Relaxed point defects in ScGeS3 (R-3)

Each is one defect in a periodic cell, named by the atoms that it adds and removes. Nearby atoms may have rearranged, and its site needn't be the most stable one. Unless it was free, the lattice is the bulk crystal's, which may come from another functional.

One Ge vacancy (Ge9S30Sc10, charge +2), relaxed in r2SCAN+rVV10:
49
Lattice="0 -7.2809 -6.3102 9.4581 -5.4607 0 -3.1527 -9.1011 6.3102" pbc="T T T"
S 8.699 -14.255 -5.11
S 5.32 -12.657 -4.682
S 7.926 -10.605 -4.727
S 3 -7.689 -4.653
S 4.792 -8.766 -4.527
S 7.408 -12.804 -1.677
S 4.098 -10.879 -1.67
S 0.907 -5.524 -1.749
S 7.232 -16.49 -1.597
S 4.26 -14.482 -1.629
S 1.086 -12.863 -1.61
S 1.065 -9.07 -1.606
S 7.324 -8.977 -1.637
Ge 3.053 -5.404 -1.62
S 4.202 -7.228 -1.463
Ge 3.186 -16.406 -1.182
Ge 6.289 -10.92 -1.184
Ge -0.053 -10.985 -1.144
S -2.176 -14.871 -0.995
Sc -0.057 -3.653 -0.111
Sc 6.319 -14.59 -0.039
Sc 3.208 -12.706 -0.025
Sc 3.126 -9.156 -0.003
Sc -0.075 -7.336 -0.016
Sc 0.119 -14.593 0.084
Sc 6.374 -7.257 0.1
Sc 6.203 -18.284 0.22
Ge 6.313 -10.908 1.144
Ge 3.208 -16.233 1.162
Ge 0.009 -10.935 1.182
S 2.13 -3.669 1.366
Ge 3.18 -5.552 1.519
S 2.165 -14.342 1.647
S 5.26 -12.805 1.621
S 2.211 -10.9 1.62
S -1.095 -9.028 1.638
S 5.222 -8.997 1.61
S 2.035 -7.371 1.618
S -0.938 -5.407 1.573
S 5.356 -16.27 1.695
S -1.05 -12.857 1.685
S 1.112 -12.716 4.509
S -2.137 -11.012 4.601
S 4.281 -10.977 4.612
S 1.018 -9.057 4.572
S 4.116 -14.59 4.726
Ge 6.104 -14.91 5.657
Sc -0.033 -10.935 5.924
Sc 3.212 -12.726 6.179

One Ge vacancy (Ge9S30Sc10, charge +4), relaxed in r2SCAN+rVV10:
49
Lattice="0 -7.2809 -6.3102 9.4581 -5.4607 0 -3.1527 -9.1011 6.3102" pbc="T T T"
S 8.711 -14.256 -5.108
S 7.94 -10.591 -4.73
S 3.098 -7.725 -4.686
S 5.312 -12.687 -4.624
S 4.883 -8.765 -4.583
S 0.879 -5.523 -1.781
S 7.386 -12.82 -1.68
S 4.086 -10.884 -1.691
S 7.216 -16.496 -1.561
Ge 3.197 -16.413 -1.582
S 4.254 -14.525 -1.583
S 1.088 -12.867 -1.593
S 1.059 -9.067 -1.636
S 7.3 -8.971 -1.644
Ge 3.021 -5.412 -1.628
S 4.203 -7.218 -1.479
Ge -0.053 -10.97 -1.159
Ge 6.278 -10.922 -1.19
S -2.154 -14.895 -0.994
Sc -0.086 -3.667 -0.119
Sc 6.382 -14.559 -0.015
Sc 3.21 -12.648 -0.027
Sc 3.126 -9.122 -0.032
Sc -0.063 -7.317 -0.04
Sc 0.104 -14.543 0.083
Sc 6.366 -7.264 0.118
Sc 6.257 -18.33 0.223
Ge 6.318 -10.896 1.14
Ge 0.021 -10.92 1.165
S 2.127 -3.658 1.352
Ge 3.25 -16.187 1.546
Ge 3.176 -5.546 1.492
S 5.249 -12.799 1.608
S 2.222 -10.899 1.615
S 5.206 -9 1.619
S 2.026 -7.361 1.609
S -0.939 -5.409 1.576
S 5.376 -16.289 1.715
S 2.175 -14.332 1.669
S -1.029 -12.857 1.692
S -1.082 -9.02 1.652
S 1.108 -12.731 4.509
S -2.186 -11.017 4.557
S 1.044 -9.05 4.6
S 4.25 -10.994 4.661
S 4.094 -14.551 4.762
Ge 6.084 -14.916 5.665
Sc -0.117 -11.004 5.878
Sc 3.142 -12.755 6.269

One Ge vacancy (Ge9S30Sc10, charge -2), relaxed in r2SCAN+rVV10:
49
Lattice="0 -7.2809 -6.3102 9.4581 -5.4607 0 -3.1527 -9.1011 6.3102" pbc="T T T"
S 8.446 -11.014 -4.973
S 1.999 -7.279 -4.957
S 8.457 -14.495 -4.949
S 5.342 -12.736 -4.684
S 2.051 -10.858 -4.665
S 5.23 -9.185 -4.699
S 7.273 -16.379 -1.668
S 7.387 -9.042 -1.694
S 4.249 -7.345 -1.651
S 4.229 -14.49 -1.629
S 1.112 -12.811 -1.647
S 7.412 -12.823 -1.647
S 4.117 -10.935 -1.629
S 1.079 -9.023 -1.649
S 0.957 -5.464 -1.65
Ge 3.138 -16.412 -1.197
Ge -0.005 -10.931 -1.186
Ge 6.318 -10.922 -1.192
Ge 3.146 -5.447 -1.188
Sc 3.153 -9.092 -0.056
Sc 6.312 -18.264 -0.015
Sc -0.06 -14.596 -0.034
Sc 6.299 -14.58 -0.036
Sc 3.149 -12.756 0.003
Sc 0.011 -7.264 -0.022
Sc 6.368 -7.242 -0.017
Sc 0 -3.579 -0.037
Ge 3.161 -16.398 1.132
Ge -0.013 -10.924 1.142
Ge 6.312 -10.913 1.137
Ge 3.171 -5.432 1.143
S 5.351 -16.381 1.593
S 2.056 -14.502 1.6
S -1.082 -12.803 1.647
S 5.227 -12.824 1.592
S 2.188 -10.912 1.579
S -1.105 -9.02 1.593
S 5.193 -9.032 1.591
S 2.078 -7.354 1.575
S -0.964 -5.466 1.612
S 1.076 -12.661 4.64
S 4.259 -10.986 4.615
S 0.966 -9.104 4.632
S 4.304 -14.565 4.9
S -2.138 -10.832 4.915
S -2.149 -7.349 4.897
Ge 6.306 -14.56 6.282
Sc 3.187 -12.766 6.253
Sc -0.036 -10.902 6.307

One S vacancy (Ge10S29Sc10, charge -2), loosely relaxed in r2SCAN+rVV10:
49
Lattice="0 -7.2809 -6.3102 9.4581 -5.4607 0 -3.1527 -9.1011 6.3102" pbc="T T T"
Sc 3.104 -9.05 -6.229
S 5.308 -9.227 -4.902
S 8.38 -14.636 -4.744
S 5.394 -12.737 -4.685
S 2.168 -7.283 -4.671
S 2.059 -10.874 -4.603
Ge -0.172 -6.953 -4.62
Ge 3.148 -16.432 -2.056
S 7.306 -16.292 -1.721
S 1.111 -12.82 -1.634
S 7.457 -12.793 -1.588
S 4.133 -10.871 -1.622
S 7.419 -9.056 -1.617
S 1.092 -9.017 -1.574
S 4.265 -7.349 -1.628
S 0.948 -5.474 -1.563
S 4.36 -14.304 -1.475
Ge 0.019 -10.946 -1.158
Ge 3.142 -5.475 -1.16
Ge 6.313 -10.923 -1.135
Sc 6.437 -18.075 -0.196
Sc 6.284 -14.538 0.043
Sc 3.163 -12.773 0.032
Sc 3.186 -9.103 -0.031
Sc 6.348 -7.297 0.039
Sc 0.022 -14.623 0.053
Sc -0.017 -7.285 0.069
Sc 0.014 -3.605 0.054
Ge 3.2 -16.445 0.49
Ge -0.031 -10.935 1.175
Ge 6.305 -10.95 1.195
Ge 3.198 -5.424 1.176
S 5.344 -16.456 1.422
S 2.158 -14.599 1.465
S -1.13 -12.829 1.639
S 2.168 -10.895 1.614
S 5.196 -9.056 1.646
S 2.109 -7.341 1.615
S 5.216 -12.817 1.707
S -1.08 -9.034 1.679
S -0.967 -5.477 1.667
S 0.957 -12.651 4.566
S 4.129 -14.67 4.756
S 4.402 -11.286 4.841
S -2.164 -10.93 4.841
S 0.771 -9.148 4.821
S -2.023 -7.247 4.767
Ge 6.262 -14.49 5.567
Sc 2.95 -12.788 6.072

One interstitial S atom (Ge10S31Sc10, charge +5, atomic moments summing to 0.7 μB), loosely relaxed in r2SCAN+rVV10:
51
Lattice="0 -7.2809 -6.3102 9.4581 -5.4607 0 -3.1527 -9.1011 6.3102" pbc="T T T"
Sc 6.495 -10.894 -6.055
Sc 3.211 -9.051 -5.981
Ge -0.046 -7.192 -4.98
S 8.388 -14.594 -4.529
S 5.363 -12.728 -4.485
S 2.019 -10.819 -4.478
S 8.442 -10.732 -4.481
S 5.308 -9.136 -4.499
S 2.216 -7.061 -4.468
Ge 2.734 -6.078 -2.416
S 1.17 -12.764 -1.681
S 7.251 -16.342 -1.635
S 4.228 -14.521 -1.576
S 7.357 -12.79 -1.55
S 4.17 -10.917 -1.606
S 1.077 -8.967 -1.624
S 4.31 -7.38 -1.579
Ge 6.329 -10.888 -1.496
S 7.388 -8.995 -1.469
S 0.823 -5.502 -1.467
Ge -0.004 -10.899 -1.218
Ge 3.137 -16.406 -1.125
S 4.132 -4.029 -0.7
Sc 0.067 -14.488 -0.168
Sc 6.325 -18.164 -0.027
Sc 6.298 -14.594 0.048
Sc 3.166 -12.71 0.013
Sc 3.13 -9.084 -0.041
Sc -0.017 -7.323 0.089
Sc 0.044 -3.575 0.142
Sc 6.339 -7.188 0.188
Ge 0.058 -10.812 1.102
Ge 3.241 -5.273 1.199
Ge 3.251 -16.376 1.289
S -1.032 -12.77 1.448
S 2.185 -7.194 1.479
S 2.102 -14.491 1.592
S 2.222 -10.865 1.62
Ge 6.299 -10.899 1.636
S 5.418 -16.366 1.716
S 5.229 -12.777 1.671
S -1.104 -9.016 1.693
S 5.188 -9.039 1.674
S -0.993 -5.45 1.691
S 0.391 -13.079 3.618
S -2.063 -7.207 4.697
S 4.19 -11.047 4.768
S 0.949 -9.25 4.787
S 4.189 -14.557 4.882
S -1.948 -10.991 4.892
Ge 6.398 -14.557 5.292

One interstitial S atom (Ge10S31Sc10, charge -1, atomic moments summing to 0.7 μB), loosely relaxed in r2SCAN+rVV10:
51
Lattice="0 -7.2809 -6.3102 9.4581 -5.4607 0 -3.1527 -9.1011 6.3102" pbc="T T T"
S 2.118 -7.284 -5.075
S 8.439 -10.84 -4.912
S 5.233 -12.681 -4.765
S 8.25 -14.512 -4.677
S 5.199 -9.19 -4.69
S 2.105 -10.799 -4.631
Ge 0.054 -7.206 -3.691
S 1.549 -5.098 -2.588
S 1.16 -12.741 -1.701
S 4.335 -7.376 -1.674
S 7.289 -16.334 -1.644
S 4.232 -14.474 -1.607
S 4.147 -10.904 -1.57
S 7.383 -8.992 -1.556
S 7.328 -12.87 -1.497
S 1.087 -8.943 -1.533
Ge 3.417 -5.373 -1.389
Ge 3.166 -16.407 -1.193
Ge 0.01 -10.894 -1.194
Ge 6.336 -10.89 -1.075
S 0.497 -5.514 -0.889
Sc 0.036 -14.59 -0.2
Sc 6.331 -18.22 -0.074
Sc 3.229 -20.013 -0.006
Sc 6.237 -14.617 0.034
Sc 3.15 -12.733 0.014
Sc 3.204 -9.062 0.003
Sc 6.301 -7.22 0.046
Sc -0.099 -3.448 0.278
Sc -0.124 -7.472 0.367
Ge 3.05 -5.398 0.977
Ge 3.135 -16.421 1.138
Ge 0.063 -10.905 1.133
Ge 6.285 -10.926 1.255
S -0.977 -12.838 1.406
S 5.321 -16.407 1.615
S 2.042 -14.506 1.565
S 5.186 -12.847 1.648
S 2.23 -10.876 1.615
S 2.128 -7.337 1.638
S 5.172 -9.026 1.674
S -1.218 -9.216 1.812
S -1.025 -5.504 1.841
S 1.324 -12.556 4.599
S 4.315 -10.964 4.609
S 1.003 -9.136 4.561
S -2.09 -7.264 4.733
S 4.216 -14.584 4.87
S -2.131 -11.026 4.853
Ge 6.392 -14.551 5.761
Sc 0.005 -10.947 6.236

Sc in place of one S atom (Ge10S29Sc11, charge +2, atomic moments summing to 0.6 μB), loosely relaxed in r2SCAN+rVV10:
50
Lattice="0 -7.2809 -6.3102 9.4581 -5.4607 0 -3.1527 -9.1011 6.3102" pbc="T T T"
Sc 3.145 -9.135 -6.243
S 2.17 -7.315 -4.857
S 8.309 -14.573 -4.763
S 5.359 -12.722 -4.791
S 5.295 -9.346 -4.758
S 2.084 -10.894 -4.603
Ge -0.157 -6.934 -4.616
S 7.304 -16.319 -1.813
S 4.231 -14.547 -1.69
S 1.105 -12.864 -1.687
S 7.434 -12.88 -1.683
S 4.113 -10.983 -1.695
S 1.078 -9.039 -1.658
S 4.236 -7.41 -1.702
S 7.439 -9.109 -1.649
S 0.919 -5.447 -1.581
Ge 3.138 -16.447 -1.269
Ge 0.022 -10.971 -1.26
Ge 6.278 -11.043 -1.195
Ge 3.183 -5.515 -1.209
Sc 6.387 -18.168 -0.451
Sc 0.001 -14.705 -0.12
Sc 6.302 -14.563 -0.103
Sc 3.15 -9.163 -0.071
Sc 3.145 -12.803 -0.042
Sc -0.02 -7.362 0.045
Sc 6.304 -7.276 -0.009
Sc -0.053 -3.637 0.295
Ge 3.067 -16.49 1.065
Ge 6.293 -10.962 1.141
Ge 0.012 -10.906 1.079
Ge 3.143 -5.488 1.133
S 5.343 -16.568 1.437
S -1.181 -12.871 1.48
S 2.056 -14.573 1.569
S 5.214 -12.892 1.551
S 2.178 -10.985 1.584
S -1.154 -9.089 1.609
S 5.176 -9.079 1.56
S 2.078 -7.404 1.576
S -0.994 -5.577 1.67
Sc -3.047 -12.603 3.228
S 0.965 -12.671 4.536
S 4.229 -11.066 4.527
S 4.076 -14.628 4.626
S 0.95 -9.214 4.599
S -2.049 -7.308 4.597
S -2.175 -10.977 4.893
Ge 6.13 -14.404 5.546
Sc 2.987 -12.808 5.991

Ge in place of one S atom (Ge11S29Sc10, charge +7, atomic moments summing to 0.7 μB), relaxed in r2SCAN+rVV10:
50
Lattice="0 -7.2809 -6.3102 9.4581 -5.4607 0 -3.1527 -9.1011 6.3102" pbc="T T T"
Sc 3.082 -9.054 -6.262
Ge 0.05 -7.294 -4.94
S 5.287 -9.238 -4.826
S 5.328 -12.542 -4.738
S 2.02 -10.831 -4.671
S 8.347 -14.657 -4.637
S 2.252 -7.258 -4.612
Ge 8.759 -11.332 -2.887
S 7.611 -9.448 -2.167
S 7.323 -16.217 -1.726
S 1.051 -12.791 -1.668
S 7.403 -12.815 -1.672
S 4.01 -10.924 -1.698
S 4.383 -7.416 -1.674
S 4.263 -14.487 -1.646
Ge 0.045 -10.885 -1.627
S 1.044 -8.971 -1.57
Ge 3.134 -16.366 -1.352
S 1.018 -5.553 -1.421
Ge 6.162 -10.929 -1.217
Ge 3.349 -5.527 -1.208
Sc 6.408 -18.038 -0.338
Sc 0.005 -14.601 -0.018
Sc 3.146 -12.749 -0.036
Sc 3.197 -9.07 -0.027
Sc 6.221 -14.58 0.097
Sc -0.014 -3.592 0.07
Sc 6.229 -7.1 0.197
Sc 0.012 -7.32 0.278
Ge 6.314 -10.853 1.126
Ge 3.11 -5.414 1.145
Ge 3.137 -16.406 1.173
S 5.336 -16.514 1.506
S -1.165 -12.806 1.522
S 2.074 -14.518 1.583
S 5.204 -12.759 1.567
Ge -0.038 -10.946 1.597
S 2.122 -10.93 1.586
S 5.188 -9 1.631
S -1.167 -9.095 1.736
S 2.132 -7.349 1.671
S -0.992 -5.431 1.666
S 0.916 -12.616 4.487
S 4.263 -10.968 4.552
S 0.95 -9.1 4.645
S 4.063 -14.615 4.672
S -2.056 -7.21 4.651
S -2.179 -10.855 4.849
Ge 6.175 -14.408 5.279
Sc 2.927 -12.68 5.926
